Relaxed surfaces of SnZnTl2O6 (Ibca)

Miller indices refer to the conventional cell with roughly a = 10.2 Å, b = 10.2 Å, c = 10.2 Å. A slab's termination, or an adsorbate's site, needn't be the most stable one. Unless it was free, the lattice is the bulk crystal's, which may come from another functional.

A (111) slab (96 O, 16 Sn, 32 Tl and 16 Zn atoms), relaxed in r2SCAN:
160
Lattice="14.3514 0 0 -7.1689 12.5378 0 0 0 25.4637" pbc="T T F"
O 0.006 1.998 7.303
O -5.572 11.792 7.397
O 5.498 11.87 7.376
O 3.041 4.673 7.546
O 10.964 2.282 7.577
O 6.968 2.167 7.656
O 3.769 8.363 7.694
O 9.132 5.328 7.769
O 5.551 5.708 7.785
O 6.95 8.47 7.817
Tl 5.166 3.538 7.947
O -1.932 5.357 7.889
O -1.908 12.062 7.882
Tl 9.025 3.097 7.955
O 3.719 1.955 8.056
Tl 1.791 2.934 8.076
O 0.357 10.694 8.051
Sn 3.618 6.426 8.221
Zn 7.376 6.57 8.192
Tl 8.631 9.797 8.217
Sn -0.043 0.148 8.313
Zn 11.12 0.337 8.267
Sn 7.113 0.208 8.35
Tl -1.602 3.19 8.389
Tl 2.004 9.433 8.412
Tl 5.381 9.883 8.378
Zn 3.254 0.046 8.53
Sn -3.568 6.348 8.474
Tl -1.828 9.986 8.461
O 1.515 7.108 8.616
O 9.054 0.73 8.68
Zn -0.261 6.164 8.668
O -1.958 7.864 8.666
O 9.405 7.776 8.791
O 0.336 4.212 9.249
O 3.529 11.018 9.189
O -3.894 10.566 9.273
O 1.507 1.027 9.418
O 12.724 1.089 9.397
O 7.104 10.931 9.535
O 8.754 3.463 10.149
O 5.507 3.591 10.196
O 7.185 6.191 10.155
O 3.82 6.35 10.242
O 6.883 0.185 10.378
O 10.823 6.047 10.488
O -0.366 6.366 10.723
O 5.006 9.261 10.692
O 1.806 9.378 10.704
O 3.927 0.147 10.775
O -1.969 3.732 10.799
O -1.547 10.032 10.758
Tl 8.772 1.333 10.939
Tl 1.766 7.184 10.97
Tl 8.993 7.241 11.057
Tl -1.964 7.777 11.073
Sn 7.174 4.375 11.165
Sn 3.535 10.593 11.226
Sn -0.053 4.361 11.298
Zn 3.899 4.559 11.297
Sn -3.538 10.702 11.287
Zn 0.246 10.781 11.273
Tl 5.359 1.598 11.372
Tl 5.587 7.359 11.404
Tl 2.013 1.145 11.487
Tl 12.535 1.549 11.473
Zn 10.51 4.217 11.481
Zn 6.934 10.532 11.456
O 1.897 5.078 11.741
O 5.127 11.844 11.739
O 1.97 11.851 11.75
O -3.85 8.699 11.804
O -5.473 11.343 11.777
O 0.296 2.435 11.918
O 10.37 2.181 12.134
O 7.495 8.433 12.09
O 7.156 2.569 12.231
O 3.61 2.828 12.196
O 8.743 5.213 12.218
O 5.574 5.309 12.285
O 1.581 7.664 13.178
O -1.588 7.759 13.246
O -0.001 10.403 13.233
O 3.545 10.144 13.267
O -3.214 10.791 13.329
O -0.339 4.54 13.374
O 6.859 10.537 13.546
O 2.028 1.128 13.724
O 5.185 1.121 13.714
O 12.629 1.629 13.686
O 11.005 4.273 13.659
O 5.258 7.894 13.722
Zn 0.221 2.44 14.008
Zn -3.355 8.755 13.983
Tl -5.38 11.423 13.99
Tl 5.142 11.827 13.976
Tl 1.569 5.613 14.06
Tl 1.796 11.374 14.092
Zn 6.909 2.191 14.191
Sn 10.694 2.27 14.177
Sn 3.62 2.379 14.237
Zn 3.256 8.413 14.167
Sn 7.208 8.611 14.166
Sn -0.018 8.597 14.298
Tl 9.119 5.195 14.391
Tl -1.837 5.731 14.407
Tl 5.39 5.788 14.494
Tl -1.617 11.639 14.525
O 10.397 0.288 14.689
O 8.702 2.94 14.706
O 7.521 6.606 14.741
O -5.228 9.24 14.665
O 5.349 3.594 14.759
O 2.149 3.712 14.771
O -3.668 6.925 14.975
O 7.441 0.249 15.086
O 3.335 6.622 15.221
O -0.03 6.781 15.309
O 1.649 9.381 15.268
O -1.599 9.51 15.314
O 0.051 2.041 15.929
O 5.648 11.945 16.046
O -5.568 11.883 16.066
O 11.049 2.406 16.19
O 6.819 8.76 16.215
O 3.626 1.954 16.274
O -2.25 5.196 16.673
O 9.113 5.108 16.798
O 5.64 5.864 16.847
Zn 7.416 6.808 16.795
O -1.899 12.242 16.784
Zn 11.07 0.389 16.934
Tl 8.983 2.986 17.003
Sn -3.628 6.624 16.99
Sn 7.212 0.226 17.113
Tl 1.775 3.089 17.086
Tl 5.151 3.539 17.052
Tl -5.594 9.782 17.075
Zn 3.204 0.097 17.196
Sn 0.015 0.286 17.151
Tl -1.476 3.175 17.246
Sn 3.537 6.546 17.243
Zn -0.221 6.402 17.272
O 6.798 2.278 17.413
Tl 5.365 10.039 17.388
O 3.436 11.017 17.408
Tl 1.99 9.434 17.517
Tl -1.869 9.875 17.509
O 9.063 0.91 17.582
O 0.205 4.502 17.646
O 9.087 7.615 17.574
O 1.604 7.264 17.679
O -1.977 7.644 17.694
O 3.386 4.609 17.769
O 0.187 10.805 17.808
O 4.114 8.299 17.918
O -3.809 10.69 17.887
O 1.657 1.102 18.088
O 12.727 1.18 18.066
O 7.15 10.974 18.16
